Relaxed point defects in KScS2 (R-3m)

Each is one defect in a periodic cell, named by the atoms that it adds and removes. Nearby atoms may have rearranged, and its site needn't be the most stable one. Unless it was free, the lattice is the bulk crystal's, which may come from another functional.

P in place of one S atom (K12PS23Sc12, charge +3), loosely relaxed in r2SCAN:
48
Lattice="-7.6545 2.2097 -7.2542 -1.9136 -7.7338 -7.2542 -9.5681 1.1048 7.2542" pbc="T T T"
S -11.317 -4.527 -12.06
Sc -9.495 -2.935 -10.866
P -10.804 -5.165 -10.067
S -11.492 -2.048 -9.483
S -5.789 -5.569 -9.449
S -7.643 -2.164 -9.424
K -9.546 -1.105 -7.272
K -15.297 -4.399 -7.232
K -7.651 -4.431 -7.215
K -11.465 -4.183 -7.043
S -11.646 -0.156 -5.129
S -7.567 -0.085 -5.055
S -7.548 -6.671 -4.971
S -13.466 -3.333 -4.972
S -9.516 -3.323 -4.984
S -5.695 -3.324 -5.039
S -17.332 -3.327 -4.854
Sc -9.668 0.508 -3.908
Sc -13.542 0.979 -3.758
Sc -5.561 0.999 -3.748
Sc -13.354 -5.532 -3.592
Sc -9.528 -5.541 -3.637
Sc -5.748 -5.392 -3.606
Sc -15.343 -2.253 -3.562
Sc -11.546 -2.348 -3.598
Sc -7.591 -2.278 -3.613
Sc -3.809 -2.142 -3.609
S -11.465 -4.473 -2.199
S -7.631 -4.458 -2.216
S -9.557 -1.238 -2.213
S -13.38 -1.095 -2.235
S -1.88 -1.079 -2.214
S -5.74 -1.031 -2.234
S -15.217 2.185 -2.241
S -10.932 2.311 -2.173
K -9.588 -3.399 0.031
K -13.367 -3.328 -0.009
K -5.842 -3.323 -0.045
K -15.245 -0.033 -0.024
K -11.426 0.036 -0.046
K -7.664 0.02 0.001
K -3.789 -0.042 0.013
K -17.14 3.263 0.002
S -7.721 -2.249 2.212
S -11.463 -2.079 2.19
S -13.334 1.117 2.177
S -9.533 1.138 2.222
Sc -9.54 -1.008 3.648

P in place of one S atom (K12PS23Sc12, charge +2, atomic moments summing to 0.5 μB), relaxed in r2SCAN:
48
Lattice="-7.6545 2.2097 -7.2542 -1.9136 -7.7338 -7.2542 -9.5681 1.1048 7.2542" pbc="T T T"
S -11.158 -4.605 -11.831
Sc -9.366 -2.889 -10.869
P -10.045 -5.236 -10.093
S -11.447 -2.137 -9.458
S -5.806 -5.542 -9.45
S -7.569 -2.11 -9.403
K -3.808 -4.454 -7.233
K -15.312 -4.413 -7.232
K -11.541 -4.363 -7.217
K -7.669 -4.386 -7.227
K -9.556 -1.097 -7.227
K -7.612 2.169 -7.216
S -11.599 -0.105 -5.086
S -7.58 -6.627 -5.012
S -5.704 -3.383 -4.99
S -13.425 -3.335 -4.995
S -9.57 -3.335 -5.009
S -7.67 -0.05 -4.978
S -17.226 -3.283 -4.947
Sc -5.623 1.035 -3.73
Sc -13.382 -5.525 -3.582
Sc -9.547 -5.525 -3.628
Sc -11.54 -2.32 -3.599
Sc -7.631 -2.258 -3.629
Sc -15.282 -2.199 -3.592
Sc -3.838 -2.173 -3.584
Sc -9.806 0.71 -3.645
Sc -13.428 1.089 -3.611
Sc -5.776 -5.516 -3.502
S -11.479 -4.459 -2.19
S -7.649 -4.44 -2.197
S -9.576 -1.236 -2.169
S -13.391 -1.132 -2.201
S -1.899 -1.081 -2.205
S -5.76 -1.046 -2.221
S -15.28 2.229 -2.206
S -11.494 2.153 -2.215
K -9.561 -3.36 0.044
K -5.808 -3.322 -0.009
K -15.255 -0.007 0.044
K -11.468 0.037 -0.019
K -7.669 0.006 0.027
K -3.794 -0.026 0.023
S -11.472 -2.048 2.182
S -13.364 1.113 2.217
S -9.552 1.149 2.23
S -7.666 -2.197 2.251
Sc -9.505 -0.986 3.644

P in place of one S atom (K23PS45Sc23, charge -1), relaxed in r2SCAN:
92
Lattice="-11.4817 2.2097 -7.2542 -9.5681 -9.9435 0 -11.4817 4.4193 7.2542" pbc="T T T"
K -11.485 2.211 -7.232
S -22.992 -6.613 -5.05
S -19.111 -6.615 -5.047
S -21.048 -3.302 -5.028
S -17.223 -3.313 -5.038
S -13.391 -3.322 -5.038
S -15.318 -0.005 -5.033
S -11.479 -0.032 -5.05
Sc -21.051 -5.599 -3.594
Sc -24.873 -5.53 -3.633
Sc -17.227 -5.524 -3.631
Sc -13.397 -5.519 -3.631
Sc -22.949 -2.221 -3.636
Sc -19.138 -2.216 -3.638
Sc -15.305 -2.197 -3.639
Sc -11.477 -2.202 -3.632
Sc -17.209 1.101 -3.64
Sc -13.331 1.14 -3.595
Sc -9.632 1.141 -3.592
Sc -5.755 1.105 -3.634
S -17.19 -7.724 -2.234
S -13.387 -7.732 -2.231
S -26.799 -4.412 -2.229
S -22.99 -4.394 -2.234
S -19.113 -4.396 -2.235
S -15.299 -4.418 -2.234
S -11.476 -4.43 -2.233
S -24.88 -1.099 -2.229
S -21.047 -1.101 -2.224
S -17.218 -1.098 -2.231
S -13.399 -1.139 -2.236
S -9.556 -1.141 -2.234
S -5.738 -1.109 -2.227
S -19.138 2.212 -2.228
S -15.342 2.221 -2.236
P -11.481 2.209 -2.184
K -19.114 -6.615 -0.006
K -15.302 -6.628 -0.007
K -11.477 -6.622 0.008
K -7.66 -6.626 0.01
K -28.705 -3.319 0.011
K -24.881 -3.313 -0.002
K -21.048 -3.34 -0.019
K -17.212 -3.31 -0.014
K -13.386 -3.318 -0.006
K -9.566 -3.319 0.003
K -5.747 -3.312 0.003
K -26.794 0.003 0.003
K -22.962 -0.002 -0.006
K -19.124 -0.002 -0.009
K -15.277 0.015 -0.019
K -11.478 -0.022 -0.004
K -7.676 0.013 -0.017
K -3.833 -0.004 0.004
K -24.883 3.32 0.005
K -21.04 3.315 0.008
K -17.223 3.32 0.001
K -13.415 3.324 -0.008
S -21.049 -5.522 2.237
S -17.221 -5.518 2.231
S -13.4 -5.514 2.222
S -26.779 -2.209 2.22
S -22.957 -2.214 2.222
S -19.133 -2.215 2.221
S -15.304 -2.206 2.223
S -11.484 -2.201 2.232
S -7.665 -2.198 2.219
S -21.041 1.091 2.216
S -17.208 1.097 2.22
S -13.394 1.107 2.238
S -9.569 1.108 2.237
S -5.754 1.111 2.218
S -19.123 4.412 2.225
S -15.3 4.418 2.23
Sc -22.966 -4.416 3.63
Sc -19.137 -4.419 3.629
Sc -15.304 -4.42 3.625
Sc -21.047 -1.102 3.623
Sc -17.221 -1.103 3.622
Sc -13.39 -1.105 3.628
Sc -9.562 -1.105 3.628
Sc -19.138 2.222 3.614
Sc -15.31 2.213 3.627
Sc -11.48 2.211 3.629
Sc -7.651 2.208 3.628
S -21.047 -3.312 5.028
S -17.22 -3.312 5.026
S -19.128 -0.005 5.019
S -15.311 -0.001 5.027
S -11.481 0.003 5.03
S -13.394 3.317 5.028
S -9.567 3.318 5.029

P in place of one S atom (K23PS45Sc23, charge +1), relaxed in r2SCAN:
92
Lattice="-11.4817 2.2097 -7.2542 -9.5681 -9.9435 0 -11.4817 4.4193 7.2542" pbc="T T T"
K -11.525 2.187 -7.227
S -23.031 -6.535 -5.063
S -21.074 -3.208 -5.053
S -11.431 -0.108 -5.079
S -15.306 -0.014 -5.07
S -17.26 -3.384 -4.99
S -13.426 -3.342 -5.022
S -19.53 -6.85 -4.446
Sc -13.365 1.118 -3.765
Sc -11.5 -2.271 -3.655
Sc -24.933 -5.503 -3.637
Sc -13.408 -5.542 -3.62
Sc -21.291 -5.186 -3.579
Sc -19.122 -2.161 -3.606
Sc -15.308 -2.198 -3.633
Sc -23.025 -2.089 -3.627
Sc -9.386 0.732 -3.607
Sc -17.205 1.117 -3.636
Sc -17.216 -5.515 -3.465
P -11.155 2.39 -2.69
S -13.359 -1.053 -2.269
S -15.22 2.207 -2.265
S -17.154 -7.815 -2.202
S -13.391 -7.742 -2.237
S -26.817 -4.406 -2.209
S -15.312 -4.404 -2.185
S -11.506 -4.437 -2.231
S -23.087 -4.304 -2.154
S -19.172 -4.317 -2.186
S -9.541 -1.254 -2.183
S -24.896 -1.059 -2.22
S -21.063 -1.065 -2.235
S -17.191 -1.082 -2.236
S -5.729 -1.145 -2.246
S -19.107 2.209 -2.236
K -11.436 0.061 -0.051
K -7.7 -6.672 0.038
K -19.071 -6.592 -0.003
K -15.293 -6.634 0.024
K -11.517 -6.59 -0.015
K -28.749 -3.351 0.024
K -24.968 -3.262 0.049
K -21.08 -3.265 0.034
K -17.23 -3.283 0.032
K -13.386 -3.267 0
K -9.569 -3.329 0.012
K -5.749 -3.349 0.007
K -26.815 0.01 0.009
K -22.973 0.01 -0.003
K -19.124 -0.015 -0.007
K -15.274 -0.004 -0.019
K -7.629 -0.031 0.017
K -3.847 -0.003 -0.023
K -24.872 3.289 -0.026
K -21.016 3.256 -0.032
K -17.142 3.277 -0.041
K -13.333 3.354 -0.032
S -21.039 -5.516 2.222
S -17.22 -5.512 2.245
S -13.414 -5.48 2.241
S -22.99 -2.21 2.237
S -19.143 -2.223 2.249
S -15.313 -2.203 2.237
S -11.481 -2.158 2.204
S -7.638 -2.193 2.232
S -21.036 1.055 2.23
S -17.199 1.064 2.213
S -13.379 1.123 2.196
S -9.56 1.124 2.219
S -5.748 1.114 2.236
S -19.045 4.327 2.171
S -15.283 4.411 2.21
S -26.892 -2.199 2.262
Sc -22.96 -4.43 3.623
Sc -19.142 -4.427 3.641
Sc -15.323 -4.406 3.64
Sc -21.059 -1.131 3.635
Sc -17.216 -1.131 3.637
Sc -13.399 -1.071 3.617
Sc -9.557 -1.077 3.625
Sc -19.074 2.087 3.618
Sc -15.292 2.204 3.614
Sc -11.477 2.221 3.624
Sc -7.662 2.222 3.638
Sc -17.182 5.502 3.632
S -21.061 -3.33 5.048
S -19.133 -0.047 5.05
S -15.305 0.001 5.016
S -11.477 0.015 5.01
S -13.395 3.309 5.021
S -9.577 3.311 5.047
S -17.236 -3.323 5.063

P in place of one S atom (K23PS45Sc23, atomic moments summing to 0.5 μB), relaxed in r2SCAN:
92
Lattice="-11.4817 2.2097 -7.2542 -9.5681 -9.9435 0 -11.4817 4.4193 7.2542" pbc="T T T"
K -11.503 2.201 -7.241
S -15.341 -0.02 -5.053
S -22.965 -6.602 -5.027
S -21.06 -3.275 -5.022
S -17.232 -3.337 -5.018
S -13.4 -3.323 -5.024
S -11.46 -0.019 -5.031
S -19.192 -6.662 -4.934
Sc -13.418 1.091 -3.673
Sc -24.887 -5.523 -3.629
Sc -17.236 -5.53 -3.579
Sc -13.403 -5.528 -3.625
Sc -21.096 -5.432 -3.6
Sc -22.98 -2.18 -3.623
Sc -19.13 -2.193 -3.614
Sc -15.311 -2.21 -3.628
Sc -11.485 -2.221 -3.631
Sc -9.511 1.017 -3.603
Sc -17.215 1.113 -3.626
Sc -5.73 1.1 -3.617
P -11.46 2.22 -2.286
S -17.188 -7.754 -2.216
S -13.387 -7.734 -2.227
S -26.792 -4.418 -2.218
S -23.001 -4.376 -2.213
S -19.136 -4.378 -2.215
S -15.306 -4.415 -2.218
S -11.487 -4.424 -2.226
S -9.548 -1.159 -2.218
S -24.885 -1.093 -2.219
S -21.055 -1.093 -2.225
S -17.212 -1.092 -2.227
S -13.392 -1.107 -2.231
S -5.733 -1.117 -2.224
S -19.132 2.213 -2.227
S -15.302 2.215 -2.229
K -19.085 -6.6 0.005
K -15.302 -6.631 0.003
K -11.493 -6.62 0.004
K -7.668 -6.641 0.023
K -28.721 -3.329 0.018
K -24.899 -3.297 0.018
K -21.049 -3.313 0.005
K -17.222 -3.303 0.003
K -13.399 -3.309 0.007
K -9.563 -3.321 0.01
K -5.755 -3.333 -0.001
K -26.791 0.006 0.005
K -22.965 0 0.003
K -19.13 -0.003 0.001
K -15.295 0.001 0
K -11.464 -0.019 0.006
K -7.65 0 0.004
K -3.826 0.005 0.003
K -24.872 3.313 -0.001
K -21.041 3.298 -0.001
K -17.208 3.304 -0.003
K -13.405 3.34 0.008
S -21.046 -5.525 2.232
S -17.215 -5.517 2.24
S -13.403 -5.516 2.236
S -26.818 -2.206 2.237
S -22.964 -2.213 2.234
S -19.133 -2.214 2.237
S -15.31 -2.211 2.236
S -11.485 -2.193 2.23
S -7.654 -2.201 2.234
S -21.044 1.09 2.233
S -17.208 1.088 2.228
S -13.389 1.107 2.225
S -9.568 1.115 2.232
S -5.747 1.113 2.232
S -19.104 4.39 2.223
S -15.302 4.419 2.234
Sc -22.958 -4.421 3.636
Sc -19.136 -4.422 3.634
Sc -15.31 -4.417 3.639
Sc -21.05 -1.115 3.634
Sc -17.219 -1.111 3.636
Sc -13.398 -1.1 3.631
Sc -9.567 -1.094 3.632
Sc -19.114 2.183 3.623
Sc -15.304 2.205 3.629
Sc -11.483 2.212 3.633
Sc -7.655 2.216 3.636
S -21.049 -3.32 5.038
S -17.226 -3.317 5.042
S -19.135 -0.013 5.033
S -15.306 0.001 5.03
S -11.483 0.003 5.028
S -13.397 3.312 5.029
S -9.573 3.314 5.036
